Relaxed structures from a DFT study of C on Si's site next to interstitial H in Si3N4 (P63/m)

They can include metastable forms, forms that only their symmetry keeps from distorting, and reference structures, such as a clean host or a free molecule. Many lattices were held, and may come from another functional. Learned potentials proposed many of the starting structures, and made any amorphous part.

A supercell with the defect (1 C, 1 H, 48 N and 35 Si atoms, charge +1), relaxed in r2SCAN:
85
Lattice="3.8027 -6.5865 -5.8122 3.8027 6.5865 -5.8122 7.6055 0 5.8122" pbc="T T T"
N 6.227 -1.97 -9.445
N 9.935 -0.182 -9.429
N 6.585 2.169 -9.357
Si 5.395 -1.524 -7.987
Si 10.01 -1.16 -8.006
N 5.222 0.212 -7.967
Si 7.432 2.661 -7.893
Si 9.808 1.495 -6.561
Si 7.813 -2.68 -6.54
N 6.227 -1.981 -6.536
N 9.992 -0.221 -6.54
Si 5.175 1.112 -6.494
N 6.747 1.987 -6.312
N 5.169 -4.602 -5.079
N 3.78 -2.219 -5.06
N 8.62 -2.182 -5.086
N 11.413 -2.2 -5.113
Si 5.374 -1.575 -5.081
Si 13.002 -1.518 -5.089
Si 10.026 -1.178 -5.089
N 5.145 0.141 -5.086
N 12.819 0.208 -5.072
N 8.808 1.87 -5.086
C 7.437 1.955 -5.093
N 4.821 4.422 -5.088
N 7.624 4.584 -5.073
Si 6.184 5.495 -5.096
Si 3.57 -3.928 -5.046
H 7.527 3.957 -4.293
N 6.752 1.991 -3.856
Si 5.166 1.114 -3.679
N 11.38 2.186 -3.665
Si 6.012 -5.052 -3.634
N 7.605 -4.39 -3.628
N 10.401 -4.391 -3.645
Si 7.813 -2.677 -3.63
N 6.22 -1.988 -3.627
N 2.395 -0.206 -3.625
N 9.988 -0.222 -3.638
Si 12.786 1.152 -3.614
Si 9.813 1.487 -3.616
N 3.831 2.199 -3.646
Si 4.01 3.923 -3.642
N 10.03 4.618 -3.648
Si 7.452 2.634 -2.252
N 7.593 4.362 -2.258
N 5.195 -4.601 -2.168
Si 11.195 -3.904 -2.176
N 8.622 -2.188 -2.175
N 11.407 -2.188 -2.174
Si 5.393 -1.525 -2.174
Si 2.411 -1.155 -2.173
Si 10.02 -1.165 -2.172
N 5.229 0.213 -2.206
N 9.018 1.961 -2.178
N 4.825 4.388 -2.186
Si 9.195 5.072 -2.198
N 3.79 -2.207 -2.115
Si 5.198 1.181 -0.758
N 6.61 2.183 -0.806
Si 8.976 -5.435 -0.719
N 7.573 -4.396 -0.687
N 10.378 -4.414 -0.713
Si 7.81 -2.674 -0.721
N 6.236 -1.958 -0.727
N 2.361 -0.179 -0.743
N 10.002 -0.21 -0.723
Si 2.202 1.542 -0.73
Si 9.847 1.512 -0.716
N 3.803 2.197 -0.735
N 11.446 2.198 -0.726
Si 11.618 3.923 -0.724
N 10.024 4.612 -0.739
N 8.621 -2.182 0.73
Si 5.43 -1.439 0.713
Si 10.022 -1.159 0.735
N 5.293 0.275 0.701
N 8.998 1.974 0.719
Si 7.406 2.669 0.694
Si 7.809 -2.678 2.176
Si 5.198 1.178 2.171
Si 9.823 1.523 2.184
N 8.63 -2.202 3.633
N 5.195 0.21 3.626
N 8.984 1.994 3.626

A supercell with the defect (1 C, 1 H, 48 N and 35 Si atoms, charge +1), relaxed in HSE06:
85
Lattice="3.8027 -6.5865 -5.8122 3.8027 6.5865 -5.8122 7.6055 0 5.8122" pbc="T T T"
N 6.226 -1.971 -9.446
N 9.938 -0.18 -9.429
N 6.584 2.168 -9.356
Si 5.394 -1.526 -7.988
Si 10.013 -1.16 -8.007
N 5.221 0.211 -7.966
Si 7.43 2.66 -7.891
Si 9.805 1.494 -6.56
Si 7.814 -2.679 -6.54
N 6.227 -1.982 -6.537
N 9.994 -0.222 -6.541
Si 5.176 1.111 -6.493
N 6.748 1.985 -6.308
N 5.169 -4.601 -5.078
N 3.779 -2.22 -5.06
N 8.62 -2.181 -5.086
N 11.413 -2.201 -5.116
Si 5.374 -1.577 -5.082
Si 13.001 -1.519 -5.091
Si 10.028 -1.179 -5.09
N 5.147 0.139 -5.085
N 12.818 0.207 -5.071
N 8.8 1.864 -5.086
C 7.435 1.952 -5.092
N 4.82 4.426 -5.087
N 7.625 4.586 -5.071
Si 6.186 5.497 -5.097
Si 3.568 -3.929 -5.045
H 7.53 3.963 -4.289
N 6.754 1.989 -3.86
Si 5.167 1.113 -3.679
N 11.378 2.186 -3.666
Si 6.012 -5.05 -3.632
N 7.605 -4.389 -3.626
N 10.401 -4.391 -3.646
Si 7.814 -2.677 -3.629
N 6.22 -1.989 -3.627
N 2.397 -0.205 -3.626
N 9.99 -0.223 -3.639
Si 12.783 1.152 -3.613
Si 9.811 1.486 -3.617
N 3.833 2.2 -3.647
Si 4.01 3.924 -3.642
N 10.03 4.619 -3.649
Si 7.452 2.633 -2.254
N 7.593 4.36 -2.263
N 5.193 -4.602 -2.166
Si 11.194 -3.904 -2.177
N 8.622 -2.188 -2.173
N 11.406 -2.189 -2.175
Si 5.392 -1.526 -2.175
Si 2.413 -1.154 -2.173
Si 10.021 -1.165 -2.172
N 5.229 0.213 -2.206
N 9.018 1.959 -2.178
N 4.825 4.391 -2.185
Si 9.194 5.071 -2.2
N 3.79 -2.208 -2.113
Si 5.197 1.182 -0.759
N 6.609 2.184 -0.808
Si 8.973 -5.436 -0.718
N 7.57 -4.397 -0.684
N 10.376 -4.415 -0.713
Si 7.81 -2.674 -0.72
N 6.236 -1.957 -0.728
N 2.365 -0.177 -0.744
N 10.004 -0.209 -0.724
Si 2.202 1.544 -0.729
Si 9.849 1.513 -0.715
N 3.802 2.198 -0.735
N 11.448 2.199 -0.726
Si 11.618 3.925 -0.723
N 10.023 4.611 -0.741
N 8.622 -2.182 0.731
Si 5.431 -1.437 0.712
Si 10.024 -1.158 0.734
N 5.293 0.278 0.701
N 8.999 1.973 0.72
Si 7.406 2.669 0.692
Si 7.81 -2.678 2.176
Si 5.197 1.179 2.171
Si 9.825 1.525 2.185
N 8.631 -2.2 3.633
N 5.194 0.21 3.627
N 8.984 1.994 3.627

A supercell with the defect (1 C, 1 H, 48 N and 35 Si atoms, charge +1), relaxed in PBEsol:
85
Lattice="3.8027 -6.5865 -5.8122 3.8027 6.5865 -5.8122 7.6055 0 5.8122" pbc="T T T"
N 6.233 -1.981 -9.446
N 9.949 -0.178 -9.435
N 6.568 2.17 -9.356
Si 5.4 -1.538 -7.987
Si 10.019 -1.147 -8.005
N 5.222 0.2 -7.968
Si 7.411 2.661 -7.889
Si 9.797 1.512 -6.557
Si 7.828 -2.685 -6.542
N 6.236 -1.993 -6.538
N 9.996 -0.207 -6.54
Si 5.172 1.106 -6.495
N 6.735 1.995 -6.31
N 5.157 -4.597 -5.08
N 3.78 -2.219 -5.06
N 8.633 -2.182 -5.088
N 11.411 -2.201 -5.119
Si 5.382 -1.59 -5.083
Si 13.005 -1.534 -5.09
Si 10.034 -1.166 -5.091
N 5.145 0.129 -5.088
N 12.814 0.194 -5.073
N 8.796 1.886 -5.088
C 7.424 1.986 -5.092
N 4.829 4.427 -5.091
N 7.624 4.537 -5.063
Si 6.202 5.491 -5.102
Si 3.552 -3.927 -5.044
H 7.545 4.051 -4.162
N 6.741 1.998 -3.859
Si 5.163 1.108 -3.681
N 11.38 2.187 -3.67
Si 6.005 -5.043 -3.635
N 7.605 -4.394 -3.628
N 10.387 -4.396 -3.647
Si 7.828 -2.683 -3.631
N 6.229 -2.002 -3.629
N 2.401 -0.192 -3.628
N 9.991 -0.208 -3.642
Si 12.774 1.141 -3.615
Si 9.803 1.505 -3.624
N 3.832 2.2 -3.647
Si 4.022 3.923 -3.644
N 10.035 4.603 -3.649
Si 7.43 2.628 -2.258
N 7.592 4.358 -2.265
N 5.182 -4.595 -2.171
Si 11.178 -3.903 -2.177
N 8.635 -2.186 -2.177
N 11.406 -2.187 -2.177
Si 5.399 -1.54 -2.178
Si 10.028 -1.15 -2.175
Si 2.421 -1.143 -2.177
N 5.23 0.2 -2.21
N 9.009 1.972 -2.18
N 4.839 4.389 -2.187
Si 9.201 5.056 -2.198
N 3.791 -2.206 -2.109
Si 5.187 1.164 -0.759
N 6.595 2.179 -0.808
Si 8.964 -5.448 -0.72
N 7.572 -4.397 -0.687
N 10.362 -4.417 -0.714
Si 7.826 -2.677 -0.723
N 6.242 -1.975 -0.73
N 2.375 -0.172 -0.744
N 10.007 -0.195 -0.726
Si 9.843 1.529 -0.718
Si 2.194 1.552 -0.729
N 3.801 2.193 -0.735
N 11.448 2.2 -0.731
Si 11.631 3.923 -0.726
N 10.03 4.599 -0.74
N 8.634 -2.178 0.728
Si 5.43 -1.463 0.708
Si 10.033 -1.145 0.731
N 5.29 0.256 0.7
N 8.99 1.986 0.718
Si 7.389 2.669 0.691
Si 7.824 -2.68 2.173
Si 5.188 1.161 2.17
Si 9.819 1.539 2.183
N 8.643 -2.199 3.63
N 5.189 0.194 3.626
N 8.974 2.001 3.626

A supercell with the defect (1 C, 1 H, 48 N and 35 Si atoms, charge +1), relaxed in RPBE:
85
Lattice="3.8027 -6.5865 -5.8122 3.8027 6.5865 -5.8122 7.6055 0 5.8122" pbc="T T T"
N 6.234 -1.976 -9.445
N 9.94 -0.177 -9.433
N 6.574 2.166 -9.356
Si 5.401 -1.535 -7.987
Si 10.017 -1.149 -8.005
N 5.224 0.202 -7.968
Si 7.415 2.66 -7.89
Si 9.801 1.51 -6.559
Si 7.826 -2.682 -6.541
N 6.237 -1.987 -6.537
N 9.992 -0.209 -6.54
Si 5.171 1.105 -6.495
N 6.737 1.988 -6.314
N 5.157 -4.599 -5.08
N 3.779 -2.22 -5.059
N 8.629 -2.178 -5.087
N 11.412 -2.2 -5.117
Si 5.38 -1.588 -5.082
Si 13.006 -1.53 -5.09
Si 10.033 -1.167 -5.09
N 5.141 0.13 -5.087
N 12.82 0.197 -5.073
N 8.802 1.884 -5.087
C 7.427 1.969 -5.092
N 4.829 4.427 -5.089
N 7.622 4.547 -5.074
Si 6.196 5.496 -5.099
Si 3.554 -3.929 -5.044
H 7.533 4.005 -4.221
N 6.742 1.99 -3.855
Si 5.161 1.107 -3.679
N 11.381 2.187 -3.669
Si 6.006 -5.044 -3.635
N 7.606 -4.393 -3.628
N 10.391 -4.397 -3.646
Si 7.826 -2.68 -3.631
N 6.229 -1.996 -3.628
N 2.396 -0.193 -3.627
N 9.988 -0.209 -3.641
Si 12.778 1.142 -3.615
Si 9.806 1.502 -3.622
N 3.832 2.2 -3.645
Si 4.021 3.924 -3.643
N 10.036 4.607 -3.648
Si 7.434 2.63 -2.256
N 7.592 4.36 -2.26
N 5.185 -4.596 -2.17
Si 11.181 -3.903 -2.176
N 8.632 -2.182 -2.176
N 11.406 -2.186 -2.176
Si 5.398 -1.538 -2.176
Si 10.026 -1.151 -2.174
Si 2.419 -1.144 -2.176
N 5.232 0.201 -2.207
N 9.009 1.969 -2.179
N 4.836 4.391 -2.186
Si 9.2 5.059 -2.197
N 3.79 -2.207 -2.111
Si 5.19 1.167 -0.758
N 6.599 2.177 -0.807
Si 8.969 -5.447 -0.719
N 7.574 -4.396 -0.686
N 10.368 -4.419 -0.714
Si 7.824 -2.674 -0.722
N 6.242 -1.97 -0.729
N 2.367 -0.172 -0.743
N 10.002 -0.197 -0.725
Si 9.843 1.527 -0.717
Si 2.195 1.551 -0.729
N 3.802 2.194 -0.733
N 11.448 2.2 -0.731
Si 11.629 3.925 -0.725
N 10.031 4.605 -0.74
N 8.631 -2.174 0.729
Si 5.432 -1.458 0.711
Si 10.03 -1.146 0.732
N 5.296 0.259 0.701
N 8.989 1.981 0.719
Si 7.391 2.668 0.691
Si 7.822 -2.678 2.175
Si 5.192 1.164 2.171
Si 9.819 1.537 2.184
N 8.64 -2.197 3.631
N 5.193 0.197 3.626
N 8.974 1.999 3.626
